Relaxed structures from a DFT study of anatase TiO2 with 1 Ca for Ti and 2 Ta for Ti in 8 formula units; lowest arrangement found, stress-free

They can include metastable forms, forms that only their symmetry keeps from distorting, and reference structures, such as a clean host or a free molecule. Many lattices were held, and may come from another functional. Learned potentials proposed many of the starting structures, and made any amorphous part.

A crystal, started in the anatase structure (1 Ca, 16 O, 2 Ta and 5 Ti atoms), loosely relaxed in PBEsol with the lattice free:
24
Lattice="3.8197 3.8617 -0.0207 3.8172 -3.8593 0.022 -0.0011 0.0532 -10.1511" pbc="T T T"
O 3.867 2.006 -10.055
O 3.897 -1.839 -9.934
O 3.78 -3.662 -8.38
O 3.771 -0.029 -8.37
Ti 3.83 -1.846 -7.94
Ca 3.822 2.022 -7.682
O 2.239 -1.854 -6.9
O 5.4 -1.845 -6.908
O 3.819 1.988 -5.391
Ta 1.923 -1.903 -4.95
Ta 5.694 -1.902 -4.934
O 3.82 -2.08 -4.831
O 2.013 0.013 -4.552
O 5.638 0.017 -4.544
O 2.052 1.96 -2.933
O 5.649 1.965 -2.93
Ti 2.015 0.045 -2.436
Ti 5.827 0.062 -2.434
O 3.842 -3.759 -2.153
O 3.844 -0.065 -2.159
O 1.946 0.017 -0.556
O 5.759 0.035 -0.557
Ti 3.848 -0.055 -0.101
Ti 3.85 3.735 -0.131

A crystal, started in the anatase structure (1 Ca, 16 O, 2 Ta and 5 Ti atoms), loosely relaxed in PBEsol with the lattice free:
24
Lattice="3.804 3.8494 -0.0167 3.7948 -3.8402 -0.0034 0.0253 0.0157 -10.2416" pbc="T T T"
O 3.642 -1.802 -9.89
O 3.906 2.028 -9.882
O 3.805 -3.73 -8.254
O 3.799 0.106 -8.275
O 5.687 -1.795 -7.979
Ti 3.947 -1.785 -7.779
Ta 3.867 2.007 -7.78
O 1.929 -1.816 -7.415
O 4.168 -1.817 -5.853
O 3.502 2.033 -5.873
Ca 1.963 -1.818 -5.138
Ti 5.689 -1.811 -4.83
O 5.809 0.004 -4.378
O 2.073 0.211 -4.385
O 5.495 -1.824 -2.847
O 5.597 2.038 -2.741
Ti 1.879 0.167 -2.538
Ti 5.621 0.242 -2.54
O 3.729 -3.759 -2.031
O 3.727 0.142 -2.008
O 5.622 -0.004 -0.437
O 1.855 0.209 -0.417
Ta 3.725 -3.741 -0.053
Ti 3.724 0.054 -0.068

A crystal, started in the anatase structure (1 Ca, 16 O, 2 Ta and 5 Ti atoms), relaxed in PBEsol with the lattice free:
24
Lattice="3.7855 3.8598 0.0135 3.7803 -3.8548 0.0063 -0.0264 -0.0073 -10.2594" pbc="T T T"
Ti 0.124 0.006 -10.157
Ta 3.839 0.014 -10.147
O 1.873 0.001 -10.019
O 3.782 -1.924 -9.707
O 3.775 1.95 -9.711
O 3.886 0.03 -8.106
O 7.418 0.018 -8.084
Ti 3.703 -2.022 -7.756
Ti 3.778 1.901 -7.745
O 1.856 -1.811 -7.339
O 1.86 1.845 -7.319
O 3.718 -1.863 -5.739
O 3.76 1.954 -5.733
Ti 1.857 -1.846 -5.257
Ta 5.633 -1.81 -5.276
O 5.6 0.071 -4.989
O 1.744 0.046 -4.916
O 2.018 -1.769 -3.387
O 2.003 1.864 -3.344
Ti 1.913 0.024 -2.857
Ca 5.757 0.066 -2.554
O 0.395 0.022 -1.867
O 3.495 0.032 -1.837
O 5.726 0.03 -0.296

A crystal, started in the anatase structure (1 Ca, 16 O, 2 Ta and 5 Ti atoms), relaxed in r2SCAN+rVV10 with the lattice free:
24
Lattice="3.7835 3.8587 0.0149 3.7791 -3.8543 0.0066 -0.0286 -0.0087 -10.2573" pbc="T T T"
Ti 0.122 0.004 -10.154
Ta 3.833 0.011 -10.145
O 1.872 0.002 -10.005
O 3.776 -1.925 -9.707
O 3.773 1.947 -9.708
O 3.893 0.026 -8.103
O 7.403 0.016 -8.078
Ti 3.698 -2.017 -7.754
Ti 3.773 1.903 -7.743
O 1.852 -1.8 -7.34
O 1.857 1.835 -7.318
O 3.714 -1.858 -5.737
O 3.754 1.943 -5.729
Ti 1.854 -1.847 -5.257
Ta 5.628 -1.812 -5.275
O 5.602 0.067 -4.994
O 1.732 0.046 -4.919
O 2.02 -1.768 -3.387
O 2.002 1.861 -3.345
Ti 1.914 0.023 -2.856
Ca 5.757 0.065 -2.552
O 0.396 0.019 -1.864
O 3.498 0.031 -1.838
O 5.723 0.028 -0.287

A crystal, started in the anatase structure (1 Ca, 16 O, 2 Ta and 5 Ti atoms), relaxed in LDA with the lattice free:
24
Lattice="3.7506 3.8126 0.0334 3.7487 -3.8108 0.0144 -0.0642 -0.0229 -10.201" pbc="T T T"
Ti 0.066 0.009 -10.099
Ta 3.757 0.011 -10.089
O 1.824 0.098 -9.975
O 3.667 -1.898 -9.645
O 3.763 1.936 -9.634
O 3.818 0.015 -8.047
O 7.318 0.012 -8.014
Ti 3.643 -1.948 -7.699
Ti 3.714 1.917 -7.687
O 1.805 -1.787 -7.276
O 1.808 1.815 -7.268
O 3.642 -1.85 -5.704
O 3.684 1.89 -5.689
Ta 5.545 -1.846 -5.22
Ti 5.553 1.93 -5.185
O 1.614 0.014 -4.855
O 5.481 0.04 -4.917
O 2.074 -1.78 -3.369
O 2.044 1.81 -3.312
Ti 1.904 -0.011 -2.831
Ca 5.722 0.03 -2.518
O 0.395 -0.02 -1.852
O 3.492 0.004 -1.827
O 5.693 0.032 -0.281
